Relaxed structures from a DFT study of these cases:
- bis(2,4-dimethylpentadienyl)ruthenium adsorbed on a full inhibitor layer of acetylacetone (enol) (bound by Hacac → C5H7O2* + ½ H2; 2.5 per nm²) on bare Ru(0001)
- the reaction Ru(dmpd)2 → C14H21Ru* + H* (by C-H scission; Ru(dmpd)2 = bis(2,4-dimethylpentadienyl)ruthenium) at a full inhibitor layer of acetylacetone (enol) (bound by Hacac → C5H7O2* + ½ H2; 2.5 per nm²) on bare Ru(0001)
- the reaction [C5H6O2]H* + Ru(dmpd)2 → [C5H6O2]Ru(dmpd)* + Hdmpd (Ru(dmpd)2 = bis(2,4-dimethylpentadienyl)ruthenium) at a full inhibitor layer of acetylacetone (enol) (bound by Hacac → C5H7O2* + ½ H2; 2.5 per nm²) on bare Ru(0001)
- bis(2,4-dimethylpentadienyl)ruthenium adsorbed on a full inhibitor layer of acetylacetone (enol) (bound by Hacac → C5H7O2* + ½ H2; 2.5 per nm²), less one molecule per cell, on bare Ru(0001)
- the reaction Ru(dmpd)2 → C14H21Ru* + H* (by C-H scission; Ru(dmpd)2 = bis(2,4-dimethylpentadienyl)ruthenium) at a full inhibitor layer of acetylacetone (enol) (bound by Hacac → C5H7O2* + ½ H2; 2.5 per nm²), less one molecule per cell, on bare Ru(0001)
- the reaction [C5H6O2]H* + Ru(dmpd)2 → [C5H6O2]Ru(dmpd)* + Hdmpd (Ru(dmpd)2 = bis(2,4-dimethylpentadienyl)ruthenium) at a full inhibitor layer of acetylacetone (enol) (bound by Hacac → C5H7O2* + ½ H2; 2.5 per nm²), less one molecule per cell, on bare Ru(0001)

They can include metastable forms and reference structures, such as a clean host or a free molecule. Learned potentials proposed many of the starting structures, and made any amorphous part.

A slab (C29H43O6Ru101), relaxed in r2SCAN+rVV10 with the first 50 atoms held:
179
Lattice="13.485 0 0 -6.7425 11.6784 0 0 0 27.5" pbc="T T F"
Ru 0 1.557 6
Ru 2.697 1.557 6
Ru 5.394 1.557 6
Ru 8.091 1.557 6
Ru 10.788 1.557 6
Ru -1.349 3.893 6
Ru 1.348 3.893 6
Ru 4.045 3.893 6
Ru 6.742 3.893 6
Ru 9.439 3.893 6
Ru -2.697 6.229 6
Ru 0 6.229 6
Ru 2.697 6.229 6
Ru 5.394 6.229 6
Ru 8.091 6.229 6
Ru -4.046 8.564 6
Ru -1.349 8.564 6
Ru 1.348 8.564 6
Ru 4.045 8.564 6
Ru 6.742 8.564 6
Ru -5.394 10.9 6
Ru -2.697 10.9 6
Ru 0 10.9 6
Ru 2.697 10.9 6
Ru 5.394 10.9 6
Ru 1.348 0.779 8.126
Ru 4.045 0.779 8.126
Ru 6.742 0.779 8.126
Ru 9.439 0.779 8.126
Ru 12.136 0.779 8.126
Ru 0 3.114 8.126
Ru 2.697 3.114 8.126
Ru 5.394 3.114 8.126
Ru 8.091 3.114 8.126
Ru 10.788 3.114 8.126
Ru -1.349 5.45 8.126
Ru 1.348 5.45 8.126
Ru 4.045 5.45 8.126
Ru 6.742 5.45 8.126
Ru 9.439 5.45 8.126
Ru -2.697 7.786 8.126
Ru 0 7.786 8.126
Ru 2.697 7.786 8.126
Ru 5.394 7.786 8.126
Ru 8.091 7.786 8.126
Ru -4.046 10.121 8.126
Ru -1.349 10.121 8.126
Ru 1.348 10.121 8.126
Ru 4.045 10.121 8.126
Ru 6.742 10.121 8.126
Ru 2.691 1.553 10.249
Ru -1.343 3.893 10.248
Ru 1.355 3.896 10.244
Ru 4.044 3.895 10.24
Ru 2.707 6.22 10.245
Ru 5.398 6.225 10.237
Ru -1.355 8.57 10.249
Ru 1.35 8.573 10.247
Ru 0.011 10.913 10.243
Ru 2.713 10.905 10.226
Ru 0.003 1.554 10.253
Ru 5.391 1.561 10.251
Ru 8.099 1.551 10.262
Ru 10.787 1.553 10.251
Ru 6.747 3.894 10.253
Ru 9.439 3.898 10.256
Ru -2.71 6.23 10.252
Ru 0.008 6.218 10.258
Ru 8.091 6.24 10.26
Ru -4.053 8.561 10.259
Ru 4.043 8.558 10.273
Ru 6.744 8.566 10.277
Ru -5.399 10.9 10.251
Ru -2.705 10.906 10.255
Ru 5.382 10.904 10.258
Ru 1.33 0.799 12.291
Ru 4.019 0.804 12.286
Ru 6.692 0.781 12.3
Ru 12.169 0.771 12.291
Ru 0.014 3.084 12.288
Ru 2.701 3.078 12.278
Ru 5.382 3.1 12.265
Ru 8.09 3.111 12.322
Ru 10.84 3.106 12.276
Ru -1.332 5.434 12.272
Ru 6.748 5.424 12.279
Ru -2.657 7.781 12.299
Ru -0.014 7.79 12.253
Ru 2.673 7.808 12.3
Ru 5.375 7.771 12.326
Ru -1.356 10.139 12.264
Ru 1.307 10.102 12.317
Ru 4.07 10.131 12.29
Ru -4.037 10.153 12.318
Ru 6.696 10.155 12.301
Ru 4.092 5.372 12.433
Ru 9.478 5.423 12.351
Ru 1.301 5.458 12.365
Ru 8.061 7.829 12.429
Ru 9.5 0.805 12.464
O 6.785 0.654 14.407
C 4.802 5.817 14.437
C 2.316 6.249 14.437
O 2.571 7.563 14.397
O -2.767 7.72 14.418
C 1.056 11.47 14.446
C 9.416 1.724 14.458
O 8.318 2.629 14.514
C 3.454 5.352 14.513
C 9.805 5.522 14.515
C 0.982 5.77 14.54
C -3.849 6.939 14.466
O 5.039 7.218 14.516
C 8.177 8.976 14.459
O -4.154 9.773 14.48
C 0.803 10.066 14.453
C 9.141 0.325 14.563
H 7.516 2.01 14.588
H 11.045 3.166 14.628
H 6.857 5.07 14.565
H 4.095 7.6 14.585
C 8.338 7.569 14.574
H -3.393 9.087 14.554
H 2.953 2.149 14.742
H -0.224 9.795 14.707
H 6.819 10.655 14.669
H -2.679 5.233 14.83
H 0.232 6.512 14.812
H 3.28 4.369 14.94
H 1.551 9.413 14.891
H 0.844 4.79 14.985
H 9.015 4.938 14.979
H 7.525 7.007 15.01
H 3.16 11.353 14.98
C 10.627 2.288 15.139
H 1.168 2.413 15.074
C 5.892 5.03 15.099
H 6.136 9.058 15.109
C 7.03 9.674 15.122
H 11.42 1.541 15.182
H 5.609 3.979 15.161
H 4.636 2.072 15.406
C 3.583 1.867 15.583
H -2.099 10.759 15.759
C 0.867 2.383 16.118
H 6.065 5.414 16.113
H 10.359 2.607 16.156
H 7.314 9.876 16.162
C 3.336 0.653 16.296
H 0.015 3.025 16.338
C -2.257 11.42 16.617
H 5.411 0.303 16.741
C 2.066 0.327 16.832
C 0.912 1.169 16.858
H 2.353 5.224 16.978
H 12.538 0.154 17.166
Ru 2.612 2.388 17.456
H -2.437 10.803 17.498
H -4.707 11.125 17.469
C -0.236 0.759 17.741
C 2.792 4.548 17.705
H 0.178 4.944 17.692
H 3.806 4.81 17.969
H -0.778 1.635 18.099
H 0.089 0.169 18.599
H 5.182 1.71 18.552
C 4.43 2.486 18.67
H 4.841 3.485 18.68
C 1.867 4.057 18.679
C 0.462 4.598 18.686
H -0.271 3.865 19.03
H 0.413 5.463 19.354
C 3.318 2.14 19.491
C 2.16 2.975 19.55
H 3.889 0.088 19.74
H 1.334 2.613 20.159
C 3.297 0.844 20.255
H 2.284 0.463 20.392
H 3.743 0.986 21.244

A slab (C29H43O6Ru101), relaxed in r2SCAN+rVV10 with the first 50 atoms held:
179
Lattice="13.485 0 0 -6.7425 11.6784 0 0 0 27.5" pbc="T T F"
Ru 0 1.557 6
Ru 2.697 1.557 6
Ru 5.394 1.557 6
Ru 8.091 1.557 6
Ru 10.788 1.557 6
Ru -1.349 3.893 6
Ru 1.348 3.893 6
Ru 4.045 3.893 6
Ru 6.742 3.893 6
Ru 9.439 3.893 6
Ru -2.697 6.229 6
Ru 0 6.229 6
Ru 2.697 6.229 6
Ru 5.394 6.229 6
Ru 8.091 6.229 6
Ru -4.046 8.564 6
Ru -1.349 8.564 6
Ru 1.348 8.564 6
Ru 4.045 8.564 6
Ru 6.742 8.564 6
Ru -5.394 10.9 6
Ru -2.697 10.9 6
Ru 0 10.9 6
Ru 2.697 10.9 6
Ru 5.394 10.9 6
Ru 1.348 0.779 8.126
Ru 4.045 0.779 8.126
Ru 6.742 0.779 8.126
Ru 9.439 0.779 8.126
Ru 12.136 0.779 8.126
Ru 0 3.114 8.126
Ru 2.697 3.114 8.126
Ru 5.394 3.114 8.126
Ru 8.091 3.114 8.126
Ru 10.788 3.114 8.126
Ru -1.349 5.45 8.126
Ru 1.348 5.45 8.126
Ru 4.045 5.45 8.126
Ru 6.742 5.45 8.126
Ru 9.439 5.45 8.126
Ru -2.697 7.786 8.126
Ru 0 7.786 8.126
Ru 2.697 7.786 8.126
Ru 5.394 7.786 8.126
Ru 8.091 7.786 8.126
Ru -4.046 10.121 8.126
Ru -1.349 10.121 8.126
Ru 1.348 10.121 8.126
Ru 4.045 10.121 8.126
Ru 6.742 10.121 8.126
Ru 2.684 1.556 10.248
Ru 10.779 1.558 10.244
Ru 1.364 3.902 10.243
Ru 4.047 3.9 10.238
Ru 2.707 6.221 10.243
Ru 5.398 6.225 10.238
Ru -1.353 8.571 10.249
Ru 1.349 8.577 10.244
Ru -5.397 10.89 10.226
Ru 0.009 10.914 10.238
Ru 2.708 10.905 10.22
Ru 0.003 1.545 10.261
Ru 5.391 1.569 10.251
Ru 8.099 1.551 10.261
Ru -1.345 3.893 10.264
Ru 6.747 3.891 10.256
Ru 9.44 3.895 10.259
Ru -2.709 6.232 10.25
Ru 0.005 6.218 10.254
Ru 8.089 6.238 10.255
Ru -4.051 8.555 10.257
Ru 4.045 8.559 10.264
Ru 6.746 8.561 10.266
Ru -2.713 10.902 10.261
Ru 5.389 10.906 10.263
Ru 12.109 0.749 12.305
Ru 4.031 0.792 12.302
Ru 6.687 0.789 12.287
Ru 0.015 3.113 12.315
Ru 2.69 3.085 12.312
Ru 5.383 3.121 12.262
Ru 8.088 3.11 12.322
Ru 10.818 3.105 12.274
Ru -1.339 5.44 12.271
Ru 6.745 5.425 12.275
Ru 9.48 5.421 12.345
Ru 1.308 5.503 12.342
Ru -2.656 7.782 12.295
Ru -0.012 7.778 12.252
Ru 2.688 7.83 12.289
Ru 5.385 7.777 12.315
Ru -4.04 10.131 12.309
Ru -1.352 10.137 12.261
Ru 1.293 10.11 12.311
Ru 4.065 10.132 12.282
Ru 6.696 10.129 12.3
Ru 1.335 0.832 12.382
Ru 4.088 5.393 12.45
Ru 8.067 7.833 12.427
Ru 9.485 0.801 12.475
H -0.014 0.034 13.359
C 1.504 2.186 13.953
H 4.239 1.443 14.241
H 0.578 2.807 14.191
O 6.717 0.663 14.398
C 4.808 5.863 14.444
C 2.348 6.429 14.431
O -2.744 7.693 14.41
O 2.667 7.722 14.4
C 0.679 10.064 14.422
C 0.971 11.46 14.436
C 9.358 1.689 14.467
O 8.277 2.614 14.517
C 3.436 5.478 14.525
C 9.836 5.491 14.508
C 0.977 6.038 14.456
C -3.822 6.905 14.452
O 5.119 7.252 14.518
C 8.186 8.938 14.467
O -4.136 9.735 14.491
C 9.064 0.293 14.56
H 7.464 2.01 14.582
H 6.824 5.033 14.625
C 8.361 7.527 14.553
H 4.201 7.682 14.597
H -3.374 9.049 14.553
H 10.987 3.112 14.651
H 0.279 6.845 14.694
H 6.089 9.488 14.74
H -0.367 9.832 14.656
H -2.646 5.2 14.819
H 3.199 4.499 14.919
H 0.727 5.097 14.933
H 1.395 9.382 14.872
H 3.215 0.146 14.976
H 9.046 4.906 14.97
H 7.558 6.958 15.001
H 3.071 11.308 14.981
C 3.522 1.187 15.068
C 2.342 2.126 15.087
H 5.52 3.977 15.148
C 5.844 5.021 15.129
H 11.347 1.474 15.205
C 10.565 2.234 15.16
C 7.061 9.596 15.225
H 7.273 10.658 15.349
H -0.442 2.973 15.563
H 4.138 1.286 15.964
H 10.3 2.552 16.178
H 5.996 5.373 16.158
H 6.981 9.124 16.211
C 2.255 2.918 16.296
C -0.15 3.335 16.543
H 3.213 3.06 16.794
C 1.187 3.697 16.842
H 5.148 10.817 16.986
H -0.942 3.844 17.085
H -3.891 10.283 17.123
Ru 0.854 1.632 17.388
H 1.632 5.723 17.356
H 10.982 0.532 17.595
H -2.733 11.483 17.713
H 7.339 10.353 17.78
C 1.497 4.757 17.856
C 4.949 11.429 17.869
C -3.606 10.89 17.984
C -6.058 11.302 18.3
C 12.949 0.354 18.439
H 2.414 4.531 18.403
C 2.013 0.092 18.457
H 0.68 4.863 18.571
H 4.459 10.791 18.613
H 3.266 1.786 18.799
H -3.298 10.214 18.789
C 2.249 1.423 18.95
H 12.032 2.225 18.882
C -0.527 1.668 19
H 1.833 1.75 19.896
H -0.02 1.88 19.934

A slab (C29H43O6Ru101), relaxed in r2SCAN+rVV10 with the first 50 atoms held:
179
Lattice="13.485 0 0 -6.7425 11.6784 0 0 0 27.5" pbc="T T F"
Ru 0 1.557 6
Ru 2.697 1.557 6
Ru 5.394 1.557 6
Ru 8.091 1.557 6
Ru 10.788 1.557 6
Ru -1.349 3.893 6
Ru 1.348 3.893 6
Ru 4.045 3.893 6
Ru 6.742 3.893 6
Ru 9.439 3.893 6
Ru -2.697 6.229 6
Ru 0 6.229 6
Ru 2.697 6.229 6
Ru 5.394 6.229 6
Ru 8.091 6.229 6
Ru -4.046 8.564 6
Ru -1.349 8.564 6
Ru 1.348 8.564 6
Ru 4.045 8.564 6
Ru 6.742 8.564 6
Ru -5.394 10.9 6
Ru -2.697 10.9 6
Ru 0 10.9 6
Ru 2.697 10.9 6
Ru 5.394 10.9 6
Ru 1.348 0.779 8.126
Ru 4.045 0.779 8.126
Ru 6.742 0.779 8.126
Ru 9.439 0.779 8.126
Ru 12.136 0.779 8.126
Ru 0 3.114 8.126
Ru 2.697 3.114 8.126
Ru 5.394 3.114 8.126
Ru 8.091 3.114 8.126
Ru 10.788 3.114 8.126
Ru -1.349 5.45 8.126
Ru 1.348 5.45 8.126
Ru 4.045 5.45 8.126
Ru 6.742 5.45 8.126
Ru 9.439 5.45 8.126
Ru -2.697 7.786 8.126
Ru 0 7.786 8.126
Ru 2.697 7.786 8.126
Ru 5.394 7.786 8.126
Ru 8.091 7.786 8.126
Ru -4.046 10.121 8.126
Ru -1.349 10.121 8.126
Ru 1.348 10.121 8.126
Ru 4.045 10.121 8.126
Ru 6.742 10.121 8.126
Ru 0.001 1.549 10.247
Ru 1.364 3.903 10.244
Ru 4.046 3.9 10.245
Ru 2.707 6.219 10.243
Ru 5.398 6.224 10.239
Ru -1.352 8.571 10.249
Ru 1.351 8.577 10.241
Ru -5.394 10.891 10.221
Ru 0.009 10.914 10.237
Ru 2.706 10.905 10.22
Ru 2.683 1.557 10.252
Ru 5.391 1.571 10.251
Ru 8.098 1.553 10.263
Ru 10.78 1.557 10.251
Ru -1.344 3.893 10.261
Ru 6.746 3.893 10.257
Ru 9.44 3.898 10.259
Ru -2.707 6.231 10.25
Ru 0.007 6.216 10.254
Ru 8.09 6.24 10.258
Ru -4.049 8.554 10.255
Ru 4.045 8.558 10.26
Ru 6.748 8.564 10.269
Ru -2.707 10.899 10.258
Ru 5.388 10.905 10.262
Ru 1.322 0.824 12.322
Ru 4.036 0.797 12.293
Ru 6.687 0.792 12.287
Ru 12.131 0.76 12.308
Ru 0.013 3.094 12.316
Ru 2.701 3.075 12.325
Ru 5.385 3.122 12.265
Ru 8.085 3.116 12.324
Ru 10.821 3.106 12.273
Ru -1.337 5.438 12.27
Ru 6.747 5.428 12.279
Ru 9.478 5.424 12.348
Ru 1.309 5.502 12.341
Ru -2.652 7.778 12.292
Ru -0.009 7.776 12.25
Ru 2.691 7.833 12.284
Ru 5.391 7.77 12.314
Ru -4.041 10.135 12.303
Ru -1.345 10.136 12.262
Ru 1.295 10.109 12.308
Ru 4.066 10.13 12.3
Ru 6.72 10.149 12.299
Ru 8.068 7.84 12.429
Ru 9.465 0.817 12.461
Ru 4.09 5.394 12.456
H 5.315 10.942 13.411
C 1.436 2.118 13.943
H 3.431 0.42 14.239
H 0.527 2.767 14.184
O 6.701 0.665 14.397
C 4.804 5.873 14.447
C 0.971 6.043 14.448
C 2.343 6.43 14.426
O -2.724 7.687 14.407
O 2.662 7.724 14.395
C 0.668 10.066 14.415
C 0.957 11.464 14.433
C 9.343 1.693 14.466
O 8.264 2.621 14.52
C 3.433 5.48 14.528
C 9.822 5.501 14.513
C -3.815 6.918 14.455
O 5.106 7.265 14.512
C 8.237 8.979 14.467
H -3.324 9.063 14.538
O -4.075 9.76 14.475
C 9.048 0.298 14.553
H 7.451 2.019 14.583
H 6.828 5.07 14.634
C 8.38 7.565 14.558
H 4.182 7.691 14.583
H -0.378 9.832 14.649
H 10.966 3.119 14.659
H 0.275 6.853 14.684
H -2.665 5.197 14.826
H 3.199 4.503 14.93
H 0.715 5.103 14.921
H 1.384 9.385 14.866
H 4.438 1.732 14.98
H 9.023 4.929 14.978
H 7.566 7.016 15.012
H 7.097 10.726 15.001
H 3.061 11.31 14.956
C 3.5 1.177 15.051
C 2.293 2.086 15.058
C 5.849 5.048 15.139
H 6.203 9.183 15.145
H 11.335 1.475 15.191
C 10.551 2.234 15.16
H 5.539 4.001 15.165
C 7.168 9.667 15.26
H -0.477 3.005 15.561
H 3.545 0.569 15.958
H 10.29 2.538 16.183
H 5.997 5.411 16.165
C 2.214 2.866 16.278
H 7.471 9.601 16.312
C -0.167 3.403 16.521
H 3.18 2.982 16.772
C 1.185 3.712 16.802
H -0.934 3.972 17.038
H 5.235 10.758 17.034
H 1.696 5.737 17.246
Ru 0.75 1.695 17.443
H 10.938 0.425 17.532
H -3.808 10.411 17.566
C 1.543 4.792 17.779
C 4.939 11.385 17.878
H 7.365 10.427 18.044
H 3.969 0.083 18.065
H 2.463 4.558 18.317
C -3.614 11.133 18.362
C 12.856 0.416 18.503
H 0.742 4.944 18.504
C -6.106 11.419 18.486
H 4.449 10.74 18.615
C 1.923 0.291 18.683
H 11.791 2.237 18.759
C -0.742 1.757 18.969
H 3.041 2.091 18.959
C 2.043 1.671 19.083
H -3.296 10.577 19.251
H -0.297 2.079 19.903
H 1.561 2.026 19.989

A slab (C29H43O6Ru101), relaxed in r2SCAN+rVV10 with the first 50 atoms held:
179
Lattice="13.485 0 0 -6.7425 11.6784 0 0 0 27.5" pbc="T T F"
Ru 0 1.557 6
Ru 2.697 1.557 6
Ru 5.394 1.557 6
Ru 8.091 1.557 6
Ru 10.788 1.557 6
Ru -1.349 3.893 6
Ru 1.348 3.893 6
Ru 4.045 3.893 6
Ru 6.742 3.893 6
Ru 9.439 3.893 6
Ru -2.697 6.229 6
Ru 0 6.229 6
Ru 2.697 6.229 6
Ru 5.394 6.229 6
Ru 8.091 6.229 6
Ru -4.046 8.564 6
Ru -1.349 8.564 6
Ru 1.348 8.564 6
Ru 4.045 8.564 6
Ru 6.742 8.564 6
Ru -5.394 10.9 6
Ru -2.697 10.9 6
Ru 0 10.9 6
Ru 2.697 10.9 6
Ru 5.394 10.9 6
Ru 1.348 0.779 8.126
Ru 4.045 0.779 8.126
Ru 6.742 0.779 8.126
Ru 9.439 0.779 8.126
Ru 12.136 0.779 8.126
Ru 0 3.114 8.126
Ru 2.697 3.114 8.126
Ru 5.394 3.114 8.126
Ru 8.091 3.114 8.126
Ru 10.788 3.114 8.126
Ru -1.349 5.45 8.126
Ru 1.348 5.45 8.126
Ru 4.045 5.45 8.126
Ru 6.742 5.45 8.126
Ru 9.439 5.45 8.126
Ru -2.697 7.786 8.126
Ru 0 7.786 8.126
Ru 2.697 7.786 8.126
Ru 5.394 7.786 8.126
Ru 8.091 7.786 8.126
Ru -4.046 10.121 8.126
Ru -1.349 10.121 8.126
Ru 1.348 10.121 8.126
Ru 4.045 10.121 8.126
Ru 6.742 10.121 8.126
Ru -1.343 3.895 10.247
Ru 1.356 3.897 10.235
Ru 4.043 3.894 10.24
Ru 9.439 3.896 10.25
Ru -2.707 6.232 10.248
Ru 2.706 6.221 10.245
Ru 5.394 6.226 10.235
Ru -1.353 8.569 10.246
Ru 1.352 8.572 10.246
Ru 0.009 10.914 10.243
Ru 2.713 10.904 10.223
Ru 0.001 1.554 10.254
Ru 2.694 1.554 10.255
Ru 5.39 1.561 10.257
Ru 8.099 1.55 10.262
Ru 10.788 1.551 10.25
Ru 6.747 3.889 10.251
Ru 0.009 6.22 10.256
Ru 8.092 6.241 10.263
Ru -4.051 8.57 10.266
Ru 4.044 8.557 10.271
Ru 6.741 8.568 10.273
Ru -5.392 10.897 10.274
Ru -2.713 10.897 10.259
Ru 5.383 10.904 10.254
Ru -0.008 7.792 12.25
Ru 1.32 0.806 12.301
Ru 4.029 0.813 12.308
Ru 6.705 0.782 12.295
Ru 12.156 0.773 12.285
Ru -0.001 3.102 12.277
Ru 2.71 3.097 12.268
Ru 5.377 3.098 12.268
Ru 8.097 3.109 12.319
Ru 10.84 3.105 12.272
Ru -1.334 5.433 12.269
Ru 6.745 5.421 12.274
Ru 9.471 5.419 12.342
Ru -2.656 7.785 12.297
Ru 2.672 7.804 12.303
Ru 5.376 7.77 12.32
Ru -1.35 10.123 12.261
Ru 1.311 10.102 12.316
Ru 4.065 10.129 12.287
Ru 6.684 10.147 12.316
Ru 4.084 5.375 12.431
Ru 1.299 5.452 12.372
Ru 8.08 7.807 12.376
Ru -4.042 10.138 12.357
Ru 9.51 0.806 12.47
H -2.967 11.64 14.231
O -2.682 7.661 14.346
O 6.841 0.647 14.396
H 6.885 5.108 14.443
C 4.808 5.821 14.412
C -3.803 6.973 14.404
O 2.56 7.535 14.409
H 6.513 10.439 14.443
C 1.11 11.456 14.44
C 9.448 1.724 14.456
O 8.343 2.623 14.518
C 3.468 5.336 14.519
C 9.752 5.54 14.498
C 2.317 6.219 14.453
O 5.028 7.221 14.515
C 8.401 7.654 14.529
C 0.829 10.06 14.453
C 9.187 0.319 14.566
H 1.373 0.361 14.551
H 7.549 1.988 14.568
H 1.388 2.144 14.593
C 0.989 5.727 14.557
H 4.076 7.591 14.581
C 8.222 9.059 14.553
O -4.24 9.941 14.559
H 11.063 3.178 14.652
H -0.209 9.82 14.694
H -2.751 5.202 14.824
H 0.229 6.457 14.83
H 3.315 4.338 14.919
H 7.579 7.073 14.928
H 1.556 9.386 14.896
H 5.671 3.982 15.047
H 0.853 4.742 14.992
C 5.935 5.04 15.01
H 8.934 5.02 14.988
H 3.212 11.354 14.982
C 3.969 0.569 15.135
C 6.934 9.621 15.075
C 1.544 1.23 15.202
H 11.441 1.55 15.203
C 10.646 2.295 15.155
H 6.175 8.858 15.201
H 5.003 0.808 15.313
C 2.931 1.245 15.768
H 0.762 1.226 15.968
H 6.16 5.404 16.022
H 7.152 10.11 16.033
H 10.358 2.604 16.169
H -1.289 8.163 16.212
Ru -3.58 10.6 16.448
H 6.235 2.453 16.487
H -3.629 7.754 16.576
C 3.157 2.366 16.679
H 2.263 2.969 16.84
H -0.417 9.434 17.101
H 5.512 1.037 17.23
C -1.179 8.657 17.179
C 5.599 2.12 17.314
C 4.267 2.807 17.304
C -3.719 8.585 17.26
C -2.501 9.201 17.632
H 1.149 0.12 17.942
H 5.002 4.747 17.858
H -0.83 7.905 17.897
H 3.246 4.573 18.014
H -4.536 8.495 17.964
C -4.939 10.93 18.007
C 4.199 4.055 18.128
H 6.141 2.362 18.233
H -5.49 10.029 18.249
C -2.526 10.422 18.376
C -3.659 11.23 18.602
H -1.568 10.849 18.66
H 2.57 1.584 19.127
H 4.344 3.82 19.189
C 3.251 0.791 19.428
H 4.27 1.177 19.426
H 3.002 0.516 20.459

A slab (C22H31O6Ru101), relaxed in r2SCAN+rVV10 with the first 50 atoms held:
160
Lattice="13.485 0 0 -6.7425 11.6784 0 0 0 27.5" pbc="T T F"
Ru 0 1.557 6
Ru 2.697 1.557 6
Ru 5.394 1.557 6
Ru 8.091 1.557 6
Ru 10.788 1.557 6
Ru -1.349 3.893 6
Ru 1.348 3.893 6
Ru 4.045 3.893 6
Ru 6.742 3.893 6
Ru 9.439 3.893 6
Ru -2.697 6.229 6
Ru 0 6.229 6
Ru 2.697 6.229 6
Ru 5.394 6.229 6
Ru 8.091 6.229 6
Ru -4.046 8.564 6
Ru -1.349 8.564 6
Ru 1.348 8.564 6
Ru 4.045 8.564 6
Ru 6.742 8.564 6
Ru -5.394 10.9 6
Ru -2.697 10.9 6
Ru 0 10.9 6
Ru 2.697 10.9 6
Ru 5.394 10.9 6
Ru 1.348 0.779 8.126
Ru 4.045 0.779 8.126
Ru 6.742 0.779 8.126
Ru 9.439 0.779 8.126
Ru 12.136 0.779 8.126
Ru 0 3.114 8.126
Ru 2.697 3.114 8.126
Ru 5.394 3.114 8.126
Ru 8.091 3.114 8.126
Ru 10.788 3.114 8.126
Ru -1.349 5.45 8.126
Ru 1.348 5.45 8.126
Ru 4.045 5.45 8.126
Ru 6.742 5.45 8.126
Ru 9.439 5.45 8.126
Ru -2.697 7.786 8.126
Ru 0 7.786 8.126
Ru 2.697 7.786 8.126
Ru 5.394 7.786 8.126
Ru 8.091 7.786 8.126
Ru -4.046 10.121 8.126
Ru -1.349 10.121 8.126
Ru 1.348 10.121 8.126
Ru 4.045 10.121 8.126
Ru 6.742 10.121 8.126
Ru -1.346 3.896 10.247
Ru 1.354 3.895 10.241
Ru 4.044 3.89 10.243
Ru 6.745 3.89 10.249
Ru 2.707 6.218 10.242
Ru 5.395 6.221 10.237
Ru 1.35 8.568 10.245
Ru -5.399 10.898 10.246
Ru -2.691 10.901 10.241
Ru 0.006 10.909 10.245
Ru 2.71 10.908 10.227
Ru 2.695 1.549 10.253
Ru 0.004 1.554 10.253
Ru 5.391 1.557 10.254
Ru 8.098 1.552 10.257
Ru 10.79 1.557 10.252
Ru 9.441 3.901 10.259
Ru -2.708 6.234 10.259
Ru 0.007 6.219 10.258
Ru 8.092 6.236 10.263
Ru -4.052 8.559 10.255
Ru -1.352 8.575 10.252
Ru 4.041 8.556 10.27
Ru 6.736 8.565 10.273
Ru 5.38 10.905 10.253
Ru 1.333 0.804 12.292
Ru 4.029 0.792 12.295
Ru 6.708 0.766 12.304
Ru 12.177 0.771 12.285
Ru 0.019 3.082 12.285
Ru 2.705 3.057 12.284
Ru 5.374 3.077 12.271
Ru 8.086 3.116 12.316
Ru 10.843 3.115 12.285
Ru -1.334 5.449 12.275
Ru 6.745 5.417 12.276
Ru -2.658 7.816 12.317
Ru -0.016 7.795 12.257
Ru 2.668 7.792 12.303
Ru 5.365 7.758 12.323
Ru -4.058 10.148 12.309
Ru -1.369 10.137 12.291
Ru 1.33 10.095 12.305
Ru 4.061 10.123 12.282
Ru 6.682 10.15 12.311
Ru 9.515 0.808 12.444
Ru 1.301 5.445 12.356
Ru 4.088 5.358 12.423
Ru 9.479 5.446 12.354
Ru 8.052 7.803 12.393
O -4.504 9.986 14.315
O 6.912 0.609 14.386
C 9.461 1.822 14.428
C 4.803 5.766 14.425
C 2.308 6.162 14.438
O 2.544 7.479 14.4
O -2.794 7.901 14.429
C 7.987 9.078 14.428
C 1.23 11.482 14.429
O 8.318 2.661 14.499
H 11.044 3.34 14.498
H 6.88 5.08 14.534
C 3.461 5.283 14.509
C 0.983 5.662 14.537
C 9.796 5.698 14.5
C -3.883 7.126 14.454
O 5.019 7.167 14.524
C 1.059 10.07 14.458
H 6.362 10.536 14.523
C 9.275 0.413 14.564
H 7.551 1.989 14.564
H 4.068 7.535 14.588
C 8.278 7.693 14.561
H 0.058 9.742 14.732
H -2.691 5.431 14.844
H 0.226 6.39 14.811
H 3.3 4.278 14.889
H 1.867 9.481 14.878
H 0.851 4.673 14.965
H 9.011 5.119 14.984
H 7.507 7.072 14.997
H 3.334 11.493 14.984
C 10.653 2.474 15.061
H 5.668 3.922 15.075
C 5.913 4.986 15.061
C 6.78 9.68 15.089
H 11.47 1.76 15.161
H 4.616 1.579 15.31
H 5.999 8.951 15.272
Ru -2.817 9.888 15.438
H 10.367 2.863 16.046
H 7.129 10.112 16.035
H 2.47 0.442 16.122
H 6.076 5.334 16.089
C 4.931 1.296 16.321
H 6.014 1.38 16.372
H -0.898 7.273 16.47
H 0.362 8.516 16.599
C -3.698 11.35 16.638
C -2.296 11.594 16.674
H -0.31 10.802 16.766
C -1.353 10.546 16.93
H 4.485 2.008 17.021
H -3.2 7.693 17.005
C -0.562 8.142 17.041
C -1.654 9.169 17.08
C -3.034 8.758 17.164
H -4.24 10.887 17.455
H -3.696 9.176 17.915
H -0.342 7.793 18.055
